Relaxed structures: amorphous SiO2/HfO2 with an oxide layer of 75% Ge and 25% W

Each slab has the added oxide between SiO2 below and HfO2 above. Learned potentials melted, quenched and relaxed it. DFT then relaxed only its middle, for up to 12 steps.

A slab (Ge6Hf24O114Si24W2), relaxed in r2SCAN:
170
Lattice="10.5 0 0 0 10.5 0 0 0 30" pbc="T T F"
O 8.124 0.929 5.44
O 9.106 3.44 5.641
O 7.974 6.078 5.584
O 0.269 1.223 5.712
O 7.489 8.835 5.657
O 5.513 0.102 5.753
Si 9.298 1.867 6.078
Si 7.098 10.354 6.102
O 2.879 0.58 6.252
O 4.642 2.486 6.345
Si 7.268 7.373 6.338
Si 8.251 4.642 6.363
O 5.643 7.14 6.377
O 1.047 9.253 6.517
Si 1.318 0.357 6.633
Si 4.408 0.924 6.637
O 6.774 4.021 6.562
O 4.247 4.987 6.599
O 2.831 7.26 6.696
Si 5.257 3.793 7.031
Si 4.265 6.544 7.019
Si 1.547 7.996 7.423
O 7.22 0.104 7.714
O 9.171 1.807 7.698
O 0.276 7.023 7.706
O 9.016 5.047 7.752
O 8.074 7.434 7.771
O 4.71 0.629 8.227
O 1.049 0.831 8.169
Si 9.333 6.546 8.326
O 5.75 8.758 8.53
O 5.366 3.629 8.644
O 4.401 6.579 8.642
O 2.059 8.61 8.831
Si 6.03 10.327 8.767
Si 10.263 1.562 8.851
O 2.837 3.448 9.204
O 0.182 3.061 9.299
Si 5.128 7.689 9.543
Si 4.318 3.544 9.85
O 9.388 6.625 9.944
O 9.74 0.655 10.092
Si 1.492 3.497 10.107
O 6.407 0.08 10.312
Si 2.538 8.777 10.351
O 6.248 7.054 10.491
O 4.125 8.532 10.485
O 1.371 5 10.648
O 4.537 2.26 10.814
O 4.435 4.843 10.823
O 2.228 10.264 10.879
O 1.907 7.582 11.207
O 1.633 2.418 11.294
O 9.741 8.788 11.371
Si 9.443 7.187 11.477
Si 9.651 10.402 11.543
Si 1.575 6.123 11.786
Si 1.841 0.947 11.924
Si 6.634 10.404 11.921
Si 6.49 7.273 12.077
O 8.205 0.215 12.214
O 8.054 6.903 12.271
Si 4.502 2.027 12.424
Si 4.339 5.063 12.425
O 0.069 6.385 12.359
O 6.283 8.872 12.414
O 0.375 0.473 12.476
O 5.745 1.017 12.714
O 2.82 5.627 12.743
O 5.475 6.197 12.838
O 3.136 1.228 12.888
O 4.585 3.557 13.079
O 1.085 8.52 14.395
O 0.427 3.282 14.887
O 7.299 7.501 14.931
O 8.347 4.495 14.978
O 3.713 7.606 15.185
Ge 9.314 3.119 15.517
O 1.247 6.039 15.528
O 8.245 1.809 15.652
W 1.833 7.752 15.704
O 6.376 10.372 15.677
O 3.287 4.367 15.89
Ge 7.216 8.925 15.934
Hf 7.607 5.902 16.014
O 0.163 0.702 16.092
Hf 1.366 4.214 16.378
O 5.602 2.67 16.548
O 5.585 5.584 16.483
O 2.47 9.786 16.52
Ge 4.59 7.119 16.613
O 8.719 9.144 16.729
Ge 4.651 4.036 16.854
Hf 6.955 1.243 17.04
O 2.387 2.198 17.093
W 1.434 0.579 17.189
O 9.837 3.59 17.187
O 0.8 7.977 17.204
O 5.972 8.094 17.158
O 8.707 6.43 17.492
O 3.201 7.041 17.626
Hf 9.432 8.068 18.302
O 8.513 0.969 18.444
O 1.423 4.513 18.476
O 7.266 3.142 18.606
O 4.206 4.378 18.556
O 0.887 9.902 18.65
O 6.216 10.447 18.602
O 0.733 1.863 18.856
O 4.099 9.193 19
O 4.522 2 19.137
Hf 9.337 2.801 19.057
Hf 2.237 8.201 19.107
Ge 5.92 8.626 19.067
Hf 2.622 2.879 19.174
O 7.746 8.55 19.258
O 5.499 6.944 19.531
O 0.327 7.168 19.551
Ge 6.015 2.779 19.758
Hf 7.869 0.026 20.235
Hf 4.378 0.246 20.34
Hf 0.91 5.423 20.283
Hf 4.384 5.59 20.302
O 2.684 6.659 20.32
Hf 0.635 0.415 20.464
O 2.57 1.338 20.475
O 9.827 4.186 20.481
O 9.41 1.515 20.681
O 9.643 9.467 20.701
O 6.289 1.402 20.79
O 2.604 4.134 20.77
O 5.813 4.15 20.779
O 2.37 9.374 20.788
O 5.972 9.363 20.819
O 0.814 0.061 22.444
O 4.313 0.068 22.441
O 7.813 0.068 22.443
O 0.817 5.311 22.448
O 4.314 5.319 22.446
O 7.813 5.32 22.448
O 0.816 2.785 22.639
O 4.314 2.793 22.642
O 7.817 2.794 22.636
O 0.814 8.034 22.629
O 4.315 8.041 22.643
O 7.813 8.041 22.642
Hf 2.564 3.906 22.931
Hf 6.066 3.91 22.927
Hf 9.568 3.908 22.93
Hf 2.563 9.155 22.922
Hf 6.064 9.158 22.928
Hf 9.565 9.157 22.924
Hf 0.814 1.317 24.029
Hf 4.313 1.32 24.027
Hf 7.814 1.324 24.025
Hf 0.814 6.572 24.028
Hf 4.313 6.57 24.032
Hf 7.814 6.573 24.033
O 2.563 0.025 24.395
O 6.061 0.03 24.398
O 9.563 0.027 24.396
O 2.567 5.277 24.402
O 6.062 5.279 24.401
O 9.564 5.279 24.401
O 2.562 2.467 24.459
O 6.067 2.47 24.451
O 9.564 2.469 24.456
O 2.559 7.72 24.454
O 6.064 7.721 24.46
O 9.568 7.722 24.452

A slab (Ge6Hf24O114Si24W2), relaxed in r2SCAN:
170
Lattice="10.5 0 0 0 10.5 0 0 0 30" pbc="T T F"
O 7.371 4.934 5.492
O 4.651 5.591 5.464
O 1.428 1.684 5.74
O 9.384 2.866 5.734
O 2.756 3.813 5.701
O 6.246 7.569 5.679
O 9.777 0.232 6.004
Si 6.162 5.963 5.981
O 4.251 1.66 6.166
Si 10.389 1.69 6.308
O 6.855 2.518 6.344
Si 8.045 3.649 6.321
Si 3.29 5.213 6.283
O 2.093 6.323 6.295
O 6.211 10.37 6.305
Si 2.782 2.344 6.388
O 8.3 8.687 6.452
O 0.492 8.458 6.642
Si 6.706 8.83 6.625
Si 5.757 1.38 6.78
Si 9.676 9.382 6.888
Si 1.117 7.121 7.334
O 6.214 5.723 7.587
O 8.59 4.231 7.761
O 3.717 4.89 7.813
O 10.267 6.33 7.82
O 10.495 1.789 7.94
O 2.528 2.356 8.007
O 6.161 8.542 8.122
O 5.701 1.542 8.392
O 9.468 9.701 8.458
O 0.676 4.146 8.624
Si 9.78 4.975 8.586
Si 5.046 5.304 8.619
O 2.06 7.514 8.605
Si 1.121 2.605 8.781
O 5.538 4.03 9.442
Si 5.333 8.152 9.447
O 1.505 9.884 9.366
O 4.832 6.603 9.54
Si 0.049 0.049 9.621
O 3.978 9.03 9.611
Si 5.709 2.454 9.748
Si 2.415 8.609 9.7
O 9.21 5.365 10.022
O 0.684 1.638 10.058
O 7.095 2.372 10.642
O 4.448 2.06 10.707
O 6.342 8.374 10.671
O 9.924 10.028 11.044
O 2.052 7.876 11.077
Ge 9.107 5.713 11.716
O 8.195 7.142 12.092
Si 6.748 7.843 12.126
Si 7.307 2.998 12.161
O 7.97 4.478 12.201
O 0.284 6.051 12.186
Si 4.547 1.972 12.331
Si 1.355 7.288 12.401
O 4.973 0.439 12.631
O 1.095 0.655 12.642
Si 10.474 9.996 12.59
O 5.524 6.922 12.738
O 5.784 2.956 12.774
O 0.571 8.547 13.026
O 8.333 2.129 13.064
O 3.141 2.257 13.089
O 6.854 9.129 13.074
O 2.661 6.799 13.272
Si 5.806 10.15 13.746
O 9.35 10.204 13.731
Si 1.859 1.506 13.778
W 4.334 6.523 14.14
O 4.453 4.854 14.217
Ge 8.365 0.97 14.359
O 0.794 2.582 14.413
O 6.695 0.616 14.684
O 9.653 4.646 14.688
O 4.748 9.357 14.664
O 2.218 0.467 14.944
Si 0.428 3.838 15.354
O 5.511 7.072 15.506
O 1.869 4.466 15.756
O 3.161 6.795 15.762
O 8.97 1.423 15.936
Ge 8.774 4.997 16.246
Ge 5.234 8.699 16.247
O 8.862 6.715 16.363
O 0.102 9.641 16.807
Hf 2.188 0.187 16.872
O 10.172 3.854 16.86
O 7.354 4.244 16.887
W 2.489 5.753 17.041
O 0.802 6.442 16.981
O 6.68 9.166 17.018
O 3.236 1.813 17.132
O 3.713 9.2 17.067
Ge 9.668 0.633 17.329
O 3.931 4.58 17.565
Hf 10.027 7.801 17.593
O 0.657 1.474 17.844
Ge 3.75 2.98 18.292
O 2.771 6.945 18.482
O 8.683 10.331 18.587
O 8.806 2.346 18.654
O 5.445 2.665 18.703
O 1.721 4.6 18.697
O 8.406 7.619 18.712
O 5.334 7.641 18.815
O 1.999 9.933 18.84
Hf 7.25 3.624 18.859
O 8.925 4.923 18.938
Hf 10.497 3.629 19.003
O 5.257 10.261 19.044
Hf 6.945 8.943 19.084
Hf 3.679 8.884 19.234
O 0.194 7.214 19.552
O 3.264 2.185 19.835
Hf 1.656 0.786 20.334
Hf 8.819 1.025 20.337
Hf 5.294 1.226 20.332
Hf 1.929 6.094 20.264
Hf 8.838 6.415 20.285
O 0.165 2.222 20.428
O 6.843 4.965 20.43
Hf 5.271 6.39 20.424
O 7.107 2.229 20.499
O 3.663 5.009 20.741
O 7.029 7.511 20.718
O 3.498 7.561 20.749
O 0.132 4.968 20.795
O 7.152 10.228 20.76
O 10.489 10.224 20.82
O 3.529 10.318 20.854
O 1.813 0.88 22.441
O 5.307 0.878 22.434
O 8.816 0.881 22.433
O 1.813 6.128 22.437
O 5.311 6.129 22.437
O 8.814 6.132 22.434
O 1.811 3.606 22.631
O 5.308 3.608 22.626
O 8.81 3.61 22.627
O 1.814 8.855 22.628
O 5.309 8.857 22.633
O 8.813 8.861 22.629
Hf 0.06 4.726 22.92
Hf 3.56 4.727 22.922
Hf 7.06 4.726 22.92
Hf 0.064 9.977 22.921
Hf 3.561 9.976 22.926
Hf 7.061 9.975 22.92
Hf 1.811 2.142 24.022
Hf 5.309 2.141 24.016
Hf 8.811 2.14 24.015
Hf 1.811 7.391 24.02
Hf 5.311 7.39 24.021
Hf 8.812 7.393 24.017
O 0.061 0.852 24.392
O 3.562 0.853 24.395
O 7.062 0.851 24.386
O 0.058 3.293 24.446
O 3.561 3.294 24.448
O 7.058 3.291 24.442
O 0.061 6.103 24.388
O 3.561 6.101 24.392
O 7.062 6.102 24.389
O 0.062 8.544 24.446
O 7.061 8.542 24.445
O 3.56 8.543 24.453

A slab (Ge6Hf24O114Si24W2), relaxed in r2SCAN:
170
Lattice="10.5 0 0 0 10.5 0 0 0 30" pbc="T T F"
O 0.847 8.879 5.344
O 0.932 1.259 5.56
O 0.265 6.257 5.671
O 2.784 7.264 5.686
Si 1.23 7.497 6.114
Si 0.783 10.255 6.195
O 1.045 3.868 6.265
O 8.918 4.305 6.333
O 5.348 8.243 6.296
O 4.71 5.647 6.424
Si 4.135 7.156 6.543
Si 10.377 4.962 6.578
Si 1.398 2.364 6.689
O 9.794 10.191 6.792
O 8.168 1.87 6.915
O 2.973 2.084 6.99
O 4.761 0.127 7.081
O 6.418 3.913 7.111
O 2.071 10.156 7.213
Si 7.937 3.423 7.288
O 7.31 9.97 7.296
Si 5.804 9.42 7.364
Si 8.584 0.428 7.538
Si 3.33 0.616 7.62
Si 5.347 4.935 7.74
O 1.03 7.616 7.744
O 0.608 2.029 8.07
O 10.328 5.417 8.14
O 3.703 7.353 8.102
O 4.253 4.157 8.649
O 5.888 6.121 8.762
O 8.192 3.64 8.861
Si 0.256 6.779 8.909
O 5.713 8.797 8.868
O 9.165 0.664 9.06
O 3.46 0.611 9.227
Si 4.938 7.411 9.159
Si 10.474 1.565 9.486
O 5.45 2.363 9.943
O 9.552 7.354 9.892
Si 4.227 3.422 10.078
O 1.366 7.151 10.104
O 1.083 0.757 10.34
O 10.069 2.86 10.387
Si 8.528 3.379 10.414
Si 2.666 1.012 10.574
O 2.911 2.628 10.607
O 4.537 7.216 10.719
O 6.305 0.027 10.883
Si 6.243 1.627 11.13
O 7.744 2.158 11.097
Si 0.161 7.752 11.084
O 4.486 4.553 11.164
O 8.113 4.637 11.336
O 10.364 9.247 11.678
Si 4.607 6.005 11.82
O 3.213 0.199 11.872
O 7.691 8.017 12.153
Ge 6.831 9.536 12.207
O 0.484 6.856 12.394
O 5.465 2.007 12.501
O 6.055 5.939 12.532
Si 7.388 5.033 12.742
O 3.38 6.112 12.876
O 5.253 9.169 12.92
O 8.203 10.484 12.864
Si 3.732 9.767 13.123
Si 9.707 9.861 13.069
Ge 1.952 6.993 13.336
O 2.567 8.64 13.355
O 8.543 5.921 13.485
Si 8.272 7.509 13.623
O 0.192 0.515 13.701
O 6.935 3.8 13.698
Si 5.807 2.649 13.968
O 9.484 8.533 14.026
O 0.656 3.532 14.092
O 3.901 0.073 14.534
O 7.083 7.59 14.67
O 6.522 1.413 14.771
Ge 0.527 1.882 14.755
O 1.208 6.336 14.782
O 4.506 2.973 14.857
Ge 0.947 4.711 15.379
Ge 5.308 0.412 15.538
O 9.43 2.118 15.575
O 1.85 1.8 15.857
O 4.593 7.301 15.965
O 2.56 4.578 16.091
Ge 6.201 7.938 16.077
O 6.274 9.656 16.198
Hf 3.497 2.743 16.675
O 10.482 4.332 16.825
O 4.768 1.145 17.032
O 1.822 7.488 17.041
W 8.814 2.842 17.137
Hf 3.599 6.035 17.06
O 7.626 4.138 17.252
O 4.763 4.388 17.251
O 6.959 7.417 17.523
O 7.73 1.504 17.569
O 2.347 3.045 18.498
O 2.702 9.291 18.619
O 9.871 2.762 18.69
W 1.464 7.965 18.703
O 2.35 5.906 18.752
O 0.007 9.067 18.757
Hf 5.985 4.373 18.938
O 4.788 6.292 18.858
O 4.848 2.57 18.978
O 10.46 6.273 19.021
Hf 6.153 0.996 19.051
Hf 0.902 4.384 19.058
O 5.422 9.574 19.094
Hf 6.285 7.703 19.351
O 7.27 5.768 19.741
O 7.175 2.928 19.794
O 7.939 0.504 19.992
O 7.977 8.147 20.258
Hf 3.395 2.576 20.385
Hf 9.395 9.606 20.418
Hf 3.716 9.672 20.399
O 2.589 0.801 20.476
Hf 8.92 2.362 20.509
Hf 3.506 6.029 20.521
Hf 9.081 6.306 20.453
O 2.378 7.783 20.457
O 2.214 4.325 20.715
O 9.95 4.296 20.754
O 4.892 4.434 20.793
O 5.097 0.854 20.89
O 10.256 0.879 20.97
O 4.931 7.766 20.964
O 10.293 7.861 21.062
O 3.803 2.604 22.577
O 9.05 2.602 22.573
O 3.798 6.096 22.579
O 9.047 6.096 22.581
O 3.801 9.595 22.58
O 9.05 9.593 22.579
O 1.076 2.599 22.774
O 6.327 2.597 22.769
O 1.073 6.098 22.782
O 6.324 6.096 22.776
O 1.075 9.595 22.777
O 6.325 9.596 22.774
Hf 5.213 0.847 23.063
Hf 10.464 0.847 23.06
Hf 5.21 4.346 23.062
Hf 10.46 4.347 23.066
Hf 5.21 7.845 23.063
Hf 10.461 7.847 23.069
Hf 2.548 2.598 24.161
Hf 7.798 2.598 24.157
Hf 2.547 6.096 24.166
Hf 7.795 6.096 24.164
Hf 2.546 9.595 24.164
Hf 7.796 9.595 24.162
O 3.841 0.849 24.532
O 9.089 0.85 24.527
O 3.839 4.346 24.535
O 9.089 4.346 24.538
O 3.838 7.846 24.534
O 9.088 7.847 24.539
O 1.401 0.848 24.587
O 6.65 0.849 24.587
O 1.398 4.345 24.593
O 6.648 4.346 24.587
O 1.398 7.849 24.597
O 6.647 7.847 24.59
